Relaxed structures from a DFT study of these cases:
- a Ga dangling bond (backed by three N) with added Cl near the interface of Al2SiO5 on GaN(0001)
- a Ga dangling bond (backed by three N) near the interface of Al2SiO5 on GaN(0001)

They can include metastable forms and reference structures, such as a clean host or a free molecule. Learned potentials proposed many of the starting structures, and made any amorphous part.

A periodic cell (Al30ClGa75H3N75O76Si15), relaxed in HSE06:
275
Lattice="11.4785 0 0 -0.4415 11.47 0 0.5053 -0.5656 23.5528" pbc="T T T"
N 3.586 0.925 0.033
N 7.238 8.609 0.027
N 0.468 1.668 0.07
N 2.701 3.961 0.087
N 8.076 5.554 0.08
N 10.286 7.849 0.074
N 0.995 10.132 0.061
N 9.38 10.876 0.081
Ga 8.454 0.724 0.495
Ga 5.381 1.499 0.491
Ga 7.567 3.737 0.548
Ga 3.636 7.535 0.526
Ga 5.85 9.83 0.548
Ga 10.688 3.006 0.649
Ga 4.513 4.514 0.572
Ga 1.422 5.296 0.621
Ga 9.876 6.006 0.608
Ga 6.696 6.833 0.61
Ga 2.822 10.554 0.592
Ga 2.244 2.192 0.689
Ga 0.589 8.328 0.662
Ga 8.931 9.082 0.712
Ga -0.333 11.382 0.718
N 8.469 0.686 2.48
N 5.395 1.445 2.475
N 7.595 3.738 2.515
N 4.513 4.494 2.548
N 3.618 7.559 2.529
N 5.847 9.878 2.522
N 2.295 2.189 2.615
N 10.691 2.978 2.594
N 1.431 5.29 2.576
N 9.828 6.035 2.569
N 6.723 6.81 2.574
N 0.565 8.328 2.595
N 8.947 9.098 2.634
N 2.762 10.616 2.556
N -0.345 11.377 2.636
Ga 6.712 0.184 3.158
Ga 3.646 0.922 3.194
Ga 0.531 1.7 3.243
Ga 8.91 2.467 3.164
Ga 5.832 3.225 3.158
Ga 2.753 3.994 3.188
Ga 11.148 4.764 3.205
Ga 8.044 5.523 3.167
Ga 4.946 6.286 3.158
Ga 1.89 7.056 3.225
Ga 10.274 7.814 3.222
Ga 7.155 8.592 3.193
Ga 4.081 9.335 3.169
Ga 1.008 10.113 3.226
Ga 9.35 10.896 3.217
N 6.716 0.178 5.122
N 8.926 2.462 5.122
N 5.833 3.222 5.12
N 8.046 5.516 5.126
N 4.946 6.284 5.123
N 4.071 9.344 5.139
N 3.632 0.924 5.157
N 0.543 1.693 5.19
N 2.746 3.983 5.15
N 11.151 4.751 5.152
N 1.876 7.054 5.172
N 10.271 7.823 5.174
N 7.156 8.59 5.151
N 0.995 10.117 5.173
N 9.366 10.89 5.168
Ga 9.818 6.021 5.749
Ga 6.708 6.791 5.744
Ga 11.585 -0.093 5.809
Ga 8.475 0.692 5.772
Ga 5.391 1.448 5.776
Ga 2.314 2.205 5.806
Ga 10.689 2.971 5.778
Ga 7.597 3.73 5.753
Ga 4.512 4.503 5.761
Ga 1.437 5.266 5.788
Ga 3.646 7.561 5.792
Ga 0.568 8.337 5.803
Ga 8.925 9.096 5.774
Ga 5.826 9.864 5.773
Ga 2.757 10.612 5.817
N 8.48 0.696 7.722
N 5.379 1.448 7.73
N 10.697 2.965 7.732
N 7.597 3.724 7.71
N 4.504 4.5 7.716
N 1.44 5.269 7.739
N 9.829 6.01 7.689
N 6.704 6.783 7.697
N 3.648 7.555 7.744
N 8.932 9.092 7.74
N 5.821 9.864 7.732
N 11.586 -0.099 7.773
N 2.308 2.197 7.78
N 0.583 8.351 7.755
N 2.745 10.603 7.79
Ga 6.713 0.184 8.347
Ga 11.159 4.746 8.346
Ga 8.05 5.521 8.288
Ga 10.295 7.792 8.283
Ga 7.137 8.565 8.309
Ga 9.36 10.902 8.349
Ga 3.635 0.91 8.41
Ga 0.527 1.691 8.39
Ga 8.935 2.473 8.367
Ga 5.821 3.237 8.353
Ga 2.755 3.998 8.388
Ga 4.947 6.266 8.387
Ga 1.889 7.052 8.393
Ga 4.07 9.32 8.427
Ga 0.986 10.121 8.477
N 8.069 5.53 10.215
N 10.313 7.776 10.207
N 6.704 0.204 10.282
N 8.949 2.486 10.334
N 5.814 3.25 10.302
N 11.176 4.746 10.298
N 4.951 6.241 10.345
N 1.887 7.053 10.332
N 7.14 8.55 10.269
N 9.316 10.906 10.318
N 3.629 0.894 10.387
N 0.501 1.684 10.355
N 2.744 3.996 10.357
N 4.081 9.289 10.386
N 0.964 10.147 10.508
Ga 8.922 9.057 10.662
Ga 9.826 6.019 10.821
Ga 5.394 1.458 10.926
Ga 2.283 2.197 10.885
Ga 7.595 3.782 10.851
Ga 6.724 6.757 10.884
Ga 5.847 9.868 10.921
Ga 8.434 0.714 10.954
Ga 10.704 3.002 10.982
Ga 4.501 4.492 11.044
Ga 1.439 5.291 10.968
Ga 0.561 8.303 10.995
Ga 11.479 -0.067 11.065
Ga 3.647 7.503 11.095
Ga 2.808 10.568 11.127
O 6.232 10.155 12.631
O 2.222 2.09 12.742
O 7.557 3.817 12.7
O 9.792 5.662 12.666
O 6.896 6.446 12.674
Cl 9.728 8.885 12.689
O 8.321 1.049 12.832
O 5.451 1.77 12.79
O 0.954 8.088 12.819
O 11.054 0.417 12.906
O 11.109 3.182 12.883
O 4.19 4.111 12.912
O 1.227 5.426 12.874
O 3.633 7.021 12.855
O 3.294 10.356 12.899
Al 7.095 2.244 13.41
Al 0.605 1.798 13.525
Al 11.148 4.863 13.485
Al 8.203 5.418 13.504
Al 3.857 2.19 13.598
Al 2.269 6.584 13.806
Al 9.474 0.207 13.928
Si 6.486 10.015 14.186
Al 6.377 7.028 14.301
Si 0.665 8.68 14.295
O 8.161 10.113 14.325
Si 4.349 4.686 14.449
O 1.257 10.173 14.427
Si 2.826 10.747 14.382
O 3.408 0.843 14.605
O 8.136 7.013 14.657
O 5.934 8.607 14.725
O 5.638 5.528 14.797
O 8.818 4.47 14.855
Al 8.933 8.546 15.022
O 6.376 -0.292 15.124
O 7.119 2.389 15.081
O 4.135 3.18 15.129
O 3.038 5.444 15.098
O 1.517 7.555 15.14
O 10.743 8.302 15.068
O 0.798 1.732 15.196
O 11.196 5.365 15.238
O 9.744 0.864 15.465
O 3.5 10.254 15.844
Si 9.789 4.869 16.011
Al 0.078 6.959 16.364
Al 1.051 0.83 16.585
Si 6.675 2.432 16.577
O 8.717 9.106 16.608
Al 5.602 -0.379 16.656
Al 3.624 2.423 16.776
O 10.157 3.472 16.844
O 5.318 1.515 16.858
Al 9.54 1.646 16.933
O 0.74 10.576 16.9
O 1.814 3.52 16.972
Al 2.791 5.087 16.962
O 9.644 6.186 16.952
O 6.611 3.887 17.21
O 2.684 0.988 17.299
O 1.426 6.189 17.359
Al 2.653 10.649 17.396
O 7.824 1.638 17.509
Al 0.281 3.309 17.713
O 4.03 3.911 17.738
O 3.846 6.627 17.715
O 6.665 6.763 17.739
O 11.256 8.114 17.683
O 6.531 10.123 17.768
O 11.274 1.447 17.857
Si 8.14 9.677 17.956
Si 0.424 9.479 18.083
Al 8.388 6.741 18.246
O 4.214 10.817 18.204
O 2.061 9.114 18.254
O 9.323 -0.354 18.391
Al 2.32 7.334 18.425
Si 5.28 6.904 18.538
Al 5.581 4.097 18.591
O 8.325 8.402 18.967
O 11.338 4.116 19.188
Al 5.43 10.064 19.219
Al 10.71 0.211 19.262
O 8.831 5.305 19.264
O 4.959 8.309 19.297
O 11.319 10.339 19.275
Al 7.57 1.724 19.379
O 9.193 2.552 19.409
O 6.231 2.828 19.632
O 5.36 5.585 19.56
Si 9.771 4.095 19.662
O 7.052 0.102 19.985
O 2.06 6.953 20.042
O 10.692 0.938 20.927
O 5.34 10.02 21.085
O 7.694 1.998 21.33
O 1.433 2.568 21.313
O 10.123 3.821 21.291
O 2.322 4.729 21.317
O 9.399 7.298 21.32
O 1.785 -0.362 21.358
O 4.623 2.645 21.399
O 6.344 7.492 21.358
O 2.917 9.015 21.388
O 8.029 9.871 21.359
Si 6.257 2.947 21.493
O 6.705 4.491 21.501
Al 5.659 5.873 21.507
O 0.304 6.037 21.492
Si 2.403 6.361 21.491
O 4.041 6.673 21.51
Al 4.606 8.426 21.52
O 0.229 8.662 21.468
Si 6.738 10.805 21.48
Al 9.451 2.154 21.567
Al 0.47 4.235 21.57
Al 7.929 8.144 21.651
Al 0.844 0.995 21.765
Al 3.06 3.214 21.792
Si 1.524 9.591 21.841
Si 10.881 7.323 21.871
H 4.032 0.356 22.568
H 8.54 5 22.615
H 9.887 10.233 22.616
N 7.172 -0.336 23.255
N 6.32 2.69 23.407
N 2.314 6.522 23.376
N 9.465 1.936 23.45
N 11.692 4.17 23.515
N 5.474 5.714 23.532
N 4.629 8.738 23.497
